Relaxed structures from a DFT study of Al on Ta's site in a stack of amorphous HfO2 between TaN(001) electrodes

They can include metastable forms and reference structures, such as a clean host or a free molecule. Learned potentials proposed many of the starting structures, and made any amorphous part.

A periodic cell (AlHf57N65O114Ta64), relaxed in r2SCAN:
301
Lattice="11.2093 0 0 0 11.2093 0 0.0931 0.4669 27.5963" pbc="T T T"
Ta 7.048 1.596 0.037
Ta 8.595 4.004 0.008
N 10.969 4.52 0.035
Ta 8.22 8.521 0.044
Ta 2.976 0.714 0.145
Ta 4.697 3.136 0.122
Ta 6.34 5.617 0.069
N 8.41 6.269 0.065
Ta 10.518 6.931 0.068
N 5.783 8.034 0.141
Ta 0.992 9.311 0.079
Ta 9.771 10.891 0.078
N 0.7 0.248 0.202
N 9.301 1.94 0.212
Ta 0.336 2.369 0.223
Ta 1.955 4.809 0.165
Ta 3.554 7.519 0.213
Ta 5.373 10.395 0.187
N 7.585 10.631 0.18
N 3.272 9.746 0.254
Ta 1.58 7.192 2.033
Ta 2.319 2.911 2.107
N 8.861 4.206 2.098
Ta 3.97 5.477 2.094
N 7.94 8.327 2.062
Ta 4.967 1.15 2.165
Ta 6.702 3.672 2.162
N 6.192 5.832 2.181
N 10.603 6.715 2.244
Ta 10.12 8.901 2.197
N 9.648 11.184 2.24
N 2.705 0.793 2.263
Ta 9.172 2.12 2.321
N 4.503 3.319 2.324
Ta 8.393 6.254 2.265
N 1.19 9.245 2.308
N 5.516 10.164 2.282
Ta 0.586 0.098 2.425
N 7.132 1.465 2.418
N 0.187 2.329 2.361
N 1.833 5.06 2.427
N 3.689 7.68 2.421
Ta 5.854 7.985 2.445
Ta 3.335 9.875 2.447
Ta 7.646 10.464 2.384
Ta 10.934 4.532 2.463
N 4.21 5.33 4.33
Ta 7.954 8.48 4.292
Ta 2.845 0.545 4.391
N 4.917 1.171 4.371
N 2.365 2.869 4.446
N 6.706 3.783 4.38
Ta 8.934 4.128 4.381
Ta 6.255 6.001 4.379
Ta 10.493 6.618 4.419
N 1.498 7.205 4.397
Ta 9.855 10.937 4.439
N 9.248 1.869 4.527
Ta 0.15 2.586 4.481
Ta 1.032 9.437 4.509
Ta 5.354 10.234 4.477
N 0.702 0.456 4.61
Ta 2.089 5.101 4.596
N 8.382 6.3 4.601
Ta 3.741 7.455 4.564
N 10.134 8.768 4.567
N 7.578 10.643 4.637
Ta 7.055 1.57 4.66
Ta 4.554 3.257 4.696
N 11.111 4.656 4.724
N 5.807 8.133 4.721
N 3.215 9.596 4.676
N 8.003 8.4 6.36
N 2.924 0.809 6.575
N 8.781 4.281 6.592
N 6.24 5.796 6.632
N 0.996 9.177 6.642
Ta 5.032 1.269 6.672
Ta 9.15 2.1 6.697
N 0.156 2.371 6.652
Ta 6.72 3.579 6.675
N 1.821 4.881 6.67
Ta 4.028 5.485 6.676
N 10.617 6.726 6.667
Ta 1.63 7.039 6.697
N 3.701 7.74 6.734
N 5.373 10.238 6.687
N 9.736 11.068 6.676
Ta 0.797 0.217 6.802
N 7.186 1.3 6.766
Ta 2.41 2.845 6.812
Ta 3.135 9.89 6.829
Ta 5.928 8.035 6.877
N 4.527 3.373 7.038
Ta 10.906 4.55 6.988
Ta 8.366 6.404 7.001
Ta 10.018 8.842 6.976
Ta 7.583 10.365 7.029
Ta 2.777 0.707 8.812
Ta 7.102 1.702 8.828
N 6.656 3.744 8.843
Ta 1.978 5.153 8.797
N 1.588 7.243 8.826
Ta 0.988 9.35 8.827
N 4.971 1.195 8.859
N 9.278 1.952 8.89
Ta 0.171 2.533 8.854
Ta 9.013 4.124 8.945
N 4.143 5.424 8.874
Ta 6.276 5.994 8.869
Ta 10.538 6.804 8.932
Ta 3.928 7.641 8.889
Ta 5.438 10.043 8.905
Ta 9.853 11.021 8.869
N 0.673 0.374 9.023
N 3.209 9.743 9.047
N 2.53 2.947 9.07
Al 4.634 3.416 9.097
N 11.126 4.713 9.245
Ta 7.996 8.475 9.244
N 7.595 10.704 9.178
N 8.432 6.277 9.295
N 10.101 8.898 9.32
N 5.947 8.028 9.694
O 6.88 1.47 10.851
O 1.999 5.167 10.909
O 1.116 9.29 10.869
O 3.046 0.794 10.955
O 0.314 2.564 10.974
O 4.621 3.186 10.994
O 9.152 4.128 10.986
O 6.354 5.731 11.032
O 3.679 7.714 10.988
O 5.067 10.196 11.02
O 9.751 11.208 11.023
O 10.468 6.828 11.085
Hf 7.785 10.822 11.316
Hf 2.429 2.996 11.351
Hf 8.369 5.938 11.526
Hf 3.005 9.772 11.465
Hf 11.146 4.684 11.642
Hf 10.467 8.984 11.587
Hf 5.057 1.078 11.683
Hf 5.745 7.672 11.763
Hf 10.852 1.324 12.544
Hf 2.784 6.395 12.451
Hf 5.377 4.262 12.775
O 4.723 6.189 12.825
O 0.05 10.55 12.822
O 6.428 11.248 12.8
O 7.515 7.32 12.863
O 1.792 1.87 13.046
O 3.199 4.271 13.004
O 2.45 8.34 12.96
O 7.347 4.308 13.106
O 9.666 5.46 13.116
O 8.952 1.688 13.237
O 0.99 5.735 13.286
O 8.648 10.001 13.272
O 3.343 10.708 13.255
O 4.991 2.247 13.401
O 10.83 3.327 13.441
O 10.59 8.168 13.517
O 5.316 8.614 13.628
Hf 1.57 3.768 14.091
Hf 8.925 3.693 14.156
Hf 7.633 0.469 14.314
Hf 7.293 8.431 14.524
Hf 10.808 6.478 14.618
Hf 3.519 8.862 14.593
Hf 10.503 9.947 14.616
Hf 2.356 0.65 14.697
O 0.172 0.936 14.652
O 5.334 4.345 14.991
O 3.04 6.936 15.046
O 1.645 9.904 15.12
O 7.05 2.099 15.284
O 2.844 2.692 15.33
O 6.596 10.167 15.34
O 4.231 0.432 15.525
Hf 4.895 2.405 15.568
O 9.382 5.313 15.581
O 9.106 11.343 15.645
O 0.799 4.98 15.732
O 9.034 8.72 15.717
O 6.696 7.08 15.781
O 0.564 7.587 16.046
O 9.442 2.783 16.054
Hf 5.994 5.463 16.527
Hf 10.871 1.274 16.557
Hf 2.188 6.178 16.721
O 3.615 9.306 16.697
O 10.933 10.34 16.657
O 1.712 0.923 16.909
Hf 5.444 10.598 16.999
Hf 1.307 9.213 17.104
O 5.73 1.442 17.241
O 4.135 5.69 17.193
Hf 7.794 1.858 17.345
O 7.08 3.894 17.266
Hf 10.151 4.51 17.301
O 0.367 3.039 17.439
Hf 9.053 9.809 17.488
O 7.381 10.944 17.729
O 4.125 3.108 18.001
O 9.575 0.731 18.071
O 2.239 7.615 18.073
Hf 2.103 2.453 18.242
O 5.64 8.881 18.26
O 8.816 5.606 18.444
O 11.258 5.919 18.467
O 10.793 8.732 18.541
O 9.222 3.148 18.635
O 2.253 4.704 18.589
O 6.182 5.789 18.733
O 8.22 8.322 18.662
O 4.349 11.062 18.709
Hf 3.71 8.948 18.892
O 1.907 10.006 18.943
Hf 4.24 5.034 19.232
Hf 4.965 1.636 19.304
O 6.935 2.285 19.287
Hf 7.518 4.298 19.348
Hf 9.729 7.168 19.401
O 0.772 1.609 19.604
O 4.211 7.117 19.608
Hf 6.441 7.708 19.723
Hf 9.969 1.594 19.916
O 3.106 2.157 20.122
Hf 1.275 5.66 20.146
O 10.387 10.81 20.356
Hf 0.768 9.628 20.5
O 5.448 3.929 20.62
O 8.36 0.721 20.774
O 8 6.657 20.767
O 1.661 7.653 20.878
O 0.753 3.934 20.987
O 3.193 5.349 21.039
O 10.614 6.014 21.032
O 4.196 9.229 20.963
O 7.064 9.271 21.011
O 5.539 0.853 21.096
O 8.425 3.546 21.058
O 10.22 8.534 21.112
Hf 1.575 1.965 21.534
O 5.614 6.872 21.52
Hf 8.856 10.167 21.66
Hf 7.158 1.896 21.845
O 10.649 2.049 21.835
Hf 3.562 7.41 21.843
O 1.667 10.963 21.772
Hf 10.106 4.194 22.03
Hf 5.58 10.252 22.136
Hf 4.579 4.255 22.547
Hf 7.227 6.893 22.701
O 2.889 3.077 22.806
Hf 10.446 7.317 22.764
O 7.167 11.278 22.91
O 9.154 5.768 23.146
O 8.698 8.451 23.18
O 9.843 11.056 23.193
O 5.827 2.599 23.283
O 6.485 5.06 23.334
O 2.639 8.665 23.321
O 8.668 2.686 23.416
O 3.897 6.023 23.383
O 5.91 8.55 23.448
O 4.224 11.131 23.424
O 0.777 6.37 23.629
O 1.205 1.345 23.668
O 11.166 3.769 23.652
Hf 2.315 10.698 23.812
O 11.205 8.88 23.888
Hf 10.379 1.694 24.049
Hf 7.38 3.761 24.709
Hf 2.269 2.916 24.831
Hf 9.559 9.755 24.821
Hf 5.244 1.206 24.9
O 4.228 3.764 24.913
Hf 1.501 7.874 25.017
Hf 11.072 5.045 25.27
O 3.074 1.162 25.376
Hf 4.185 5.771 25.409
O 7.111 1.885 25.5
Hf 5.827 8.598 25.475
O 9.842 0.486 25.611
O 9.108 4.444 25.571
O 2.007 5.189 25.58
O 6.106 6.548 25.561
O 3.712 7.829 25.617
O 7.829 8.998 25.631
O 1.656 9.88 25.567
O 10.751 6.996 25.66
O 5.498 10.573 25.696
O 0.374 2.845 25.75
N 6.654 4.138 26.69
N 10.336 9.383 26.729
N 5.028 1.64 26.929
N 1.591 7.52 27.341
N 2.607 3.239 27.388
N 4.216 5.781 27.519

A periodic cell (AlHf57N65O114Ta64), relaxed in r2SCAN:
301
Lattice="11.2093 0 0 0 11.2093 0 0.0931 0.4669 27.5963" pbc="T T T"
Ta 7.052 1.624 0.031
Ta 8.603 4.021 -0.002
N 10.965 4.533 0.019
Ta 10.518 6.948 0.04
Ta 8.226 8.546 0.034
Ta 2.981 0.739 0.146
Ta 4.694 3.158 0.109
Ta 6.347 5.634 0.061
N 8.41 6.281 0.063
N 5.781 8.055 0.13
Ta 1.006 9.334 0.065
Ta 9.769 10.904 0.064
N 0.701 0.273 0.192
N 9.301 1.949 0.217
Ta 0.329 2.375 0.227
Ta 1.951 4.831 0.161
Ta 3.539 7.54 0.206
N 3.269 9.772 0.243
Ta 5.373 10.428 0.174
N 7.584 10.651 0.179
Ta 1.541 7.214 2.011
Ta 2.295 2.924 2.099
Ta 6.702 3.686 2.14
N 8.856 4.198 2.096
Ta 3.937 5.5 2.089
N 7.988 8.347 2.051
Ta 4.973 1.185 2.151
N 6.146 5.85 2.163
N 10.556 6.726 2.219
Ta 10.135 8.915 2.161
N 2.733 0.81 2.281
Ta 9.204 2.126 2.333
N 4.495 3.348 2.287
Ta 8.342 6.245 2.26
N 1.182 9.277 2.303
N 5.486 10.202 2.263
N 9.649 11.153 2.263
Ta 0.6 0.136 2.412
N 7.141 1.493 2.403
N 0.185 2.371 2.403
N 1.817 5.077 2.43
N 3.69 7.685 2.43
Ta 5.88 8.031 2.397
Ta 3.329 9.873 2.437
Ta 7.604 10.483 2.378
Ta 10.92 4.567 2.477
Ta 6.357 6.002 4.329
N 1.395 7.26 4.293
Ta 7.936 8.498 4.277
Ta 2.899 0.574 4.426
N 4.951 1.138 4.373
N 2.362 2.899 4.441
N 6.716 3.777 4.364
Ta 8.908 4.16 4.379
N 4.225 5.439 4.353
Ta 5.413 10.153 4.442
N 0.752 0.501 4.55
N 9.19 1.902 4.52
Ta 10.581 6.648 4.453
N 10.12 8.831 4.481
Ta 1.03 9.476 4.5
Ta 9.872 11.004 4.479
Ta 0.106 2.568 4.568
Ta 4.529 3.327 4.584
Ta 2.053 5.139 4.609
N 8.456 6.334 4.61
Ta 3.521 7.459 4.611
N 7.593 10.674 4.643
Ta 6.997 1.603 4.694
N 11.11 4.644 4.723
N 5.714 8.034 4.655
N 3.248 9.626 4.68
N 7.986 8.421 6.33
N 2.828 0.777 6.64
N 8.684 4.223 6.616
N 6.258 5.839 6.608
Ta 1.584 7.129 6.585
N 0.903 9.145 6.596
N 9.734 11.051 6.649
Ta 4.945 1.296 6.697
Ta 9.384 2.127 6.703
N 0.412 2.35 6.697
Ta 2.617 2.929 6.71
Ta 6.553 3.642 6.668
N 1.85 4.964 6.728
Ta 4.164 5.258 6.709
N 10.569 6.711 6.669
N 5.367 10.266 6.669
Ta 0.759 11.318 6.672
N 7.21 1.459 6.759
N 3.732 7.545 6.759
Ta 5.922 8.062 6.82
Ta 10.862 4.478 6.944
Ta 3.132 9.776 6.858
Ta 8.364 6.392 6.972
Ta 9.964 8.828 7.001
Ta 7.592 10.437 7.003
N 4.574 3.274 7.511
N 0.712 0.307 8.843
Ta 2.922 0.658 8.829
Ta 7.11 1.58 8.842
Ta 0.128 2.465 8.823
Ta 1.978 5.144 8.819
N 1.64 7.196 8.825
Ta 1.145 9.26 8.778
Ta 9.758 11.125 8.846
N 5.014 1.008 8.896
N 6.761 3.751 8.868
N 4.188 5.464 8.924
Ta 6.339 6.074 8.861
Ta 10.594 6.798 8.904
Ta 3.968 7.656 8.891
Ta 5.462 10.017 8.903
N 9.225 2.006 8.957
N 2.333 2.866 9.025
Ta 8.97 4.125 8.953
N 3.274 9.742 9.12
N 11.131 4.663 9.202
Ta 8.058 8.47 9.212
N 10.203 8.977 9.238
N 7.581 10.632 9.245
Al 4.87 3.65 9.301
N 8.494 6.283 9.268
N 6.004 8.048 9.75
O 1.157 9.302 10.826
O 6.883 1.432 10.891
O 1.993 5.13 10.913
O 3.056 0.77 10.966
O 0.291 2.514 10.963
O 4.622 3.169 11.04
O 9.138 4.158 10.986
O 6.434 5.764 11.01
O 3.689 7.667 11.002
O 5.096 10.167 11.046
O 9.759 11.253 11.016
O 10.543 6.824 11.057
Hf 2.4 2.944 11.324
Hf 7.815 10.812 11.367
Hf 8.419 6.011 11.493
Hf 10.505 8.966 11.527
Hf 3.033 9.729 11.479
Hf 11.143 4.656 11.624
Hf 5.059 1.03 11.732
Hf 5.731 7.617 11.785
Hf 10.829 1.298 12.536
Hf 2.786 6.35 12.462
O 4.727 6.113 12.811
O 0.047 10.518 12.793
O 6.426 11.195 12.837
Hf 5.349 4.171 12.913
O 7.526 7.344 12.851
O 1.768 1.834 13.036
O 3.166 4.23 13.014
O 2.443 8.303 12.96
O 9.656 5.461 13.104
O 7.311 4.255 13.181
O 8.921 1.668 13.26
O 0.978 5.7 13.28
O 8.645 10.006 13.305
O 3.367 10.68 13.272
O 4.952 2.185 13.449
O 10.81 3.308 13.418
O 10.585 8.149 13.49
O 5.298 8.562 13.649
Hf 1.544 3.729 14.085
Hf 8.926 3.694 14.156
Hf 7.595 0.483 14.353
Hf 7.28 8.42 14.53
O 0.146 0.895 14.635
Hf 10.803 6.466 14.604
Hf 3.501 8.817 14.605
Hf 10.467 9.927 14.579
Hf 2.349 0.62 14.693
O 3.035 6.881 15.035
O 5.274 4.302 15.05
O 1.651 9.878 15.116
O 2.784 2.655 15.346
O 6.976 2.057 15.363
O 6.573 10.14 15.363
O 4.201 0.426 15.595
O 9.378 5.301 15.578
Hf 4.83 2.383 15.736
O 0.786 4.948 15.731
O 9.025 8.685 15.706
O 9.068 11.326 15.671
O 6.697 7.041 15.767
O 0.573 7.557 16.037
O 9.41 2.765 16.052
Hf 10.843 1.241 16.538
Hf 5.985 5.449 16.552
O 10.913 10.306 16.62
Hf 2.17 6.148 16.721
O 3.601 9.264 16.705
O 1.669 0.876 16.909
Hf 5.443 10.552 17.028
Hf 1.285 9.193 17.1
O 4.127 5.683 17.212
O 5.741 1.376 17.322
O 7.032 3.857 17.298
Hf 10.131 4.487 17.299
Hf 7.787 1.818 17.383
O 0.332 3.005 17.442
Hf 9.049 9.773 17.479
O 7.382 10.899 17.765
O 4.085 3.015 17.859
O 9.582 0.698 18.076
O 2.214 7.585 18.079
Hf 2.078 2.425 18.212
O 5.618 8.849 18.266
O 8.804 5.579 18.447
O 11.249 5.892 18.458
O 10.759 8.708 18.512
O 9.192 3.116 18.64
O 2.258 4.678 18.586
O 6.175 5.791 18.736
O 8.199 8.287 18.654
O 4.314 11.026 18.73
Hf 3.682 8.924 18.897
O 1.879 9.978 18.946
Hf 4.224 5.056 19.25
Hf 4.933 1.605 19.31
O 6.909 2.269 19.34
Hf 7.494 4.286 19.36
Hf 9.714 7.152 19.398
O 0.791 1.573 19.608
O 4.196 7.095 19.62
Hf 6.435 7.705 19.736
Hf 9.993 1.575 19.909
O 3.108 2.211 20.088
Hf 1.263 5.653 20.137
O 10.393 10.795 20.36
Hf 0.776 9.627 20.53
O 5.434 3.945 20.609
O 8.375 0.722 20.769
O 7.995 6.654 20.774
O 1.655 7.65 20.876
O 0.738 3.924 20.966
O 3.172 5.347 21.047
O 10.61 6.007 21.029
O 4.196 9.213 20.959
O 7.063 9.271 21.004
O 5.515 0.837 21.092
O 8.405 3.563 21.067
O 10.217 8.525 21.105
Hf 1.575 1.977 21.528
O 5.608 6.87 21.528
Hf 8.853 10.165 21.659
Hf 7.143 1.893 21.803
O 10.653 2.046 21.828
O 1.682 10.974 21.77
Hf 3.548 7.408 21.854
Hf 10.095 4.189 22.03
Hf 5.578 10.238 22.142
Hf 4.575 4.26 22.556
Hf 7.224 6.894 22.708
O 2.889 3.076 22.792
Hf 10.446 7.315 22.763
O 7.166 11.277 22.887
O 9.155 5.766 23.15
O 8.697 8.452 23.177
O 9.841 11.062 23.188
O 5.835 2.603 23.263
O 6.483 5.066 23.337
O 2.641 8.679 23.312
O 8.684 2.7 23.404
O 3.894 6.03 23.384
O 5.911 8.553 23.447
O 4.23 11.139 23.421
O 11.181 3.775 23.642
O 0.79 6.381 23.615
O 1.205 1.353 23.661
Hf 2.321 10.718 23.815
O 11.209 8.891 23.868
Hf 10.38 1.699 24.045
Hf 7.389 3.764 24.697
Hf 2.264 2.929 24.824
Hf 9.56 9.761 24.813
Hf 5.245 1.224 24.887
O 4.226 3.779 24.878
Hf 1.499 7.887 25.005
Hf 11.076 5.053 25.26
O 3.074 1.176 25.366
Hf 4.183 5.785 25.412
O 7.116 1.895 25.487
Hf 5.821 8.613 25.478
O 9.841 0.496 25.604
O 9.114 4.446 25.567
O 2.01 5.202 25.573
O 6.105 6.565 25.558
O 10.736 7.007 25.629
O 3.713 7.844 25.605
O 7.825 9.014 25.622
O 1.658 9.895 25.556
O 0.374 2.857 25.748
O 5.501 10.593 25.688
N 6.655 4.156 26.676
N 10.348 9.398 26.713
N 5.029 1.666 26.911
N 1.588 7.531 27.307
N 2.6 3.263 27.375
N 4.215 5.807 27.52

A periodic cell (Hf57N65O114Ta65), relaxed in r2SCAN:
301
Lattice="11.2093 0 0 0 11.2093 0 0.0931 0.4669 27.5963" pbc="T T T"
Ta 7.04 1.615 0.027
N 10.959 4.525 0.003
N 8.403 6.278 0.049
Ta 10.509 6.941 0.028
Ta 8.215 8.543 0.022
Ta 0.986 9.319 0.048
Ta 2.962 0.736 0.143
Ta 4.684 3.157 0.108
Ta 1.941 4.827 0.146
Ta 6.341 5.627 0.053
N 5.769 8.057 0.122
Ta 9.763 10.901 0.057
N 0.688 0.256 0.2
N 9.295 1.943 0.209
Ta 0.329 2.367 0.215
Ta 3.527 7.546 0.192
N 3.254 9.766 0.238
Ta 5.365 10.426 0.174
N 7.572 10.645 0.169
Ta 1.534 7.209 1.994
N 7.967 8.338 2.038
Ta 2.301 2.913 2.082
Ta 6.7 3.68 2.147
N 8.861 4.194 2.081
Ta 3.929 5.51 2.077
N 6.145 5.849 2.145
Ta 4.956 1.188 2.155
Ta 8.343 6.237 2.243
N 10.554 6.721 2.213
Ta 10.119 8.908 2.155
N 9.639 11.159 2.236
N 2.711 0.797 2.29
Ta 9.18 2.122 2.314
N 4.494 3.353 2.312
N 1.162 9.28 2.265
N 5.469 10.198 2.265
Ta 0.587 0.152 2.442
N 7.124 1.489 2.406
N 0.178 2.365 2.381
N 1.817 5.069 2.418
N 3.682 7.691 2.416
Ta 5.869 8.025 2.396
Ta 3.305 9.867 2.42
Ta 7.598 10.488 2.369
Ta 10.924 4.558 2.462
N 4.224 5.437 4.316
Ta 6.349 6.013 4.31
N 1.398 7.26 4.279
Ta 7.936 8.519 4.267
Ta 2.829 0.568 4.439
N 4.91 1.148 4.356
N 2.341 2.896 4.382
N 6.705 3.767 4.383
Ta 8.905 4.173 4.365
Ta 5.421 10.18 4.444
Ta 9.837 11.001 4.44
N 9.188 1.914 4.519
Ta 0.098 2.561 4.526
Ta 10.565 6.654 4.456
N 10.125 8.833 4.483
Ta 1.05 9.477 4.451
Ta 4.533 3.341 4.585
Ta 2.042 5.142 4.596
N 8.443 6.349 4.586
Ta 3.529 7.457 4.599
N 7.595 10.674 4.647
N 0.69 0.462 4.655
Ta 7.013 1.563 4.699
N 11.101 4.643 4.712
N 5.721 8.053 4.66
N 3.266 9.626 4.659
N 7.986 8.432 6.314
Ta 4.997 1.299 6.641
Ta 2.517 2.919 6.556
N 8.696 4.255 6.585
N 6.253 5.841 6.587
Ta 1.569 7.154 6.582
N 0.898 9.183 6.561
N 2.873 0.781 6.66
Ta 9.364 2.14 6.705
N 0.372 2.358 6.692
Ta 6.608 3.637 6.678
N 1.828 4.978 6.734
Ta 4.129 5.359 6.663
N 10.564 6.72 6.654
N 5.353 10.282 6.667
N 9.715 11.06 6.668
Ta 0.75 0.153 6.835
N 7.25 1.42 6.799
N 3.724 7.59 6.755
Ta 5.915 8.062 6.832
Ta 3.113 9.786 6.83
Ta 10.859 4.494 6.949
Ta 8.348 6.422 6.973
Ta 9.971 8.846 6.986
Ta 7.566 10.404 7.02
N 4.418 3.325 7.244
Ta 1.994 5.146 8.821
N 1.641 7.21 8.801
Ta 1.12 9.292 8.782
Ta 2.774 0.704 8.854
N 4.953 1.079 8.863
Ta 7.071 1.689 8.871
N 9.28 1.983 8.926
Ta 0.216 2.478 8.857
N 6.847 3.86 8.905
Ta 8.994 4.125 8.938
N 4.173 5.453 8.891
Ta 6.302 6.046 8.875
Ta 10.618 6.791 8.889
Ta 3.982 7.648 8.891
Ta 5.457 10.047 8.901
Ta 9.907 11.121 8.866
N 0.737 0.337 9.071
N 2.43 2.905 9.117
Ta 4.883 3.257 9.125
N 3.258 9.76 9.084
N 11.137 4.659 9.201
N 8.503 6.298 9.235
Ta 8.052 8.482 9.209
N 10.191 8.948 9.246
N 7.634 10.702 9.175
N 6.005 8.076 9.716
O 1.16 9.259 10.834
O 6.806 1.408 10.91
O 2 5.146 10.934
O 3.049 0.765 10.983
O 0.296 2.545 10.992
O 9.149 4.181 10.979
O 6.461 5.805 10.989
O 10.546 6.822 11.049
O 3.696 7.679 10.999
O 5.091 10.167 11.042
O 9.75 11.253 11.036
O 4.591 3.079 11.195
Hf 7.796 10.818 11.323
Hf 2.404 2.977 11.385
Hf 8.442 6.048 11.461
Hf 10.505 8.975 11.531
Hf 3.028 9.738 11.461
Hf 11.143 4.673 11.652
Hf 5.745 7.628 11.763
Hf 5.004 0.978 11.875
Hf 10.831 1.304 12.547
Hf 2.796 6.369 12.496
O 4.746 6.101 12.782
O 7.54 7.35 12.841
O 0.076 10.527 12.786
O 6.448 11.143 12.857
Hf 5.331 4.152 12.989
O 2.471 8.336 12.966
O 1.782 1.85 13.07
O 3.159 4.257 13.08
O 9.643 5.472 13.111
O 7.291 4.217 13.203
O 8.927 1.678 13.27
O 0.973 5.719 13.305
O 8.673 10.01 13.305
O 3.435 10.727 13.253
O 10.81 3.318 13.437
O 10.604 8.153 13.478
O 4.95 2.154 13.575
O 5.314 8.553 13.642
Hf 1.531 3.742 14.128
Hf 8.923 3.704 14.167
Hf 7.614 0.48 14.356
Hf 7.292 8.419 14.519
O 0.151 0.894 14.637
Hf 10.789 6.485 14.618
Hf 3.534 8.829 14.607
Hf 10.477 9.929 14.568
Hf 2.368 0.633 14.711
O 3.057 6.885 15.01
O 5.273 4.303 15.094
O 1.691 9.897 15.108
O 6.985 2.034 15.397
O 2.774 2.666 15.406
O 6.583 10.131 15.373
O 4.199 0.421 15.637
O 9.373 5.302 15.591
O 9.051 8.66 15.693
O 9.078 11.308 15.672
Hf 4.841 2.38 15.782
O 0.775 4.969 15.755
O 6.71 7.039 15.759
O 0.602 7.578 16.021
O 9.416 2.761 16.06
Hf 10.848 1.234 16.54
Hf 6.006 5.461 16.577
O 10.926 10.297 16.606
Hf 2.186 6.165 16.712
O 3.614 9.251 16.712
O 1.671 0.855 16.92
Hf 5.461 10.544 17.044
Hf 1.309 9.211 17.094
O 4.139 5.7 17.215
O 7.038 3.85 17.311
Hf 10.139 4.483 17.305
O 5.75 1.366 17.355
Hf 7.796 1.81 17.4
O 0.342 2.999 17.435
Hf 9.064 9.757 17.469
O 7.399 10.89 17.773
O 4.107 3.029 17.888
O 9.595 0.686 18.076
O 2.215 7.589 18.08
Hf 2.089 2.422 18.203
O 5.626 8.84 18.273
O 8.808 5.571 18.454
O 11.248 5.897 18.461
O 10.761 8.71 18.507
O 2.259 4.681 18.576
O 8.203 8.276 18.646
O 9.203 3.109 18.651
O 6.181 5.786 18.746
O 4.324 11.016 18.745
Hf 3.689 8.918 18.905
O 1.888 9.976 18.95
Hf 4.225 5.044 19.247
Hf 4.94 1.598 19.331
O 6.917 2.265 19.358
Hf 7.499 4.28 19.371
Hf 9.72 7.151 19.398
O 0.801 1.574 19.601
O 4.199 7.089 19.625
Hf 6.442 7.7 19.743
Hf 10.006 1.564 19.907
O 3.11 2.208 20.09
Hf 1.268 5.652 20.132
O 10.404 10.79 20.362
Hf 0.784 9.62 20.531
O 5.436 3.94 20.612
O 8.383 0.717 20.764
O 8.002 6.653 20.78
O 1.661 7.646 20.873
O 0.745 3.921 20.962
O 3.175 5.34 21.044
O 10.615 6.003 21.029
O 4.204 9.207 20.965
O 7.066 9.269 21
O 5.523 0.833 21.107
O 8.404 3.568 21.081
O 10.221 8.519 21.101
Hf 1.58 1.975 21.526
O 5.614 6.861 21.532
Hf 8.857 10.161 21.654
Hf 7.16 1.885 21.813
O 10.657 2.045 21.823
O 1.688 10.972 21.767
Hf 3.553 7.4 21.853
Hf 10.104 4.187 22.025
Hf 5.584 10.232 22.147
Hf 4.579 4.252 22.553
Hf 7.226 6.886 22.714
O 2.891 3.072 22.791
Hf 10.445 7.31 22.76
O 7.185 11.26 22.884
O 9.162 5.757 23.152
O 8.696 8.446 23.173
O 9.852 11.056 23.181
O 5.839 2.595 23.265
O 6.485 5.058 23.34
O 2.641 8.676 23.306
O 8.68 2.679 23.407
O 3.895 6.022 23.382
O 5.91 8.547 23.445
O 4.231 11.137 23.421
O 11.184 3.769 23.639
O 0.792 6.378 23.607
O 1.208 1.349 23.655
Hf 2.322 10.714 23.81
O 11.206 8.886 23.862
Hf 10.383 1.692 24.042
Hf 7.384 3.75 24.695
Hf 2.258 2.928 24.823
Hf 9.552 9.757 24.803
Hf 5.23 1.226 24.892
O 4.228 3.766 24.877
Hf 1.497 7.882 24.995
Hf 11.066 5.049 25.254
O 3.066 1.17 25.368
Hf 4.182 5.774 25.407
O 7.105 1.883 25.49
Hf 5.812 8.613 25.476
O 1.65 9.893 25.548
O 9.834 0.491 25.597
O 9.108 4.433 25.561
O 2.004 5.186 25.559
O 6.099 6.563 25.553
O 10.724 7.001 25.616
O 3.706 7.837 25.597
O 7.816 9.012 25.612
O 0.365 2.84 25.741
O 5.489 10.593 25.687
N 6.644 4.15 26.669
N 10.334 9.391 26.702
N 5.016 1.663 26.92
N 1.579 7.519 27.29
N 2.598 3.261 27.352
N 4.209 5.808 27.515
Ta 8.686 4.482 27.586
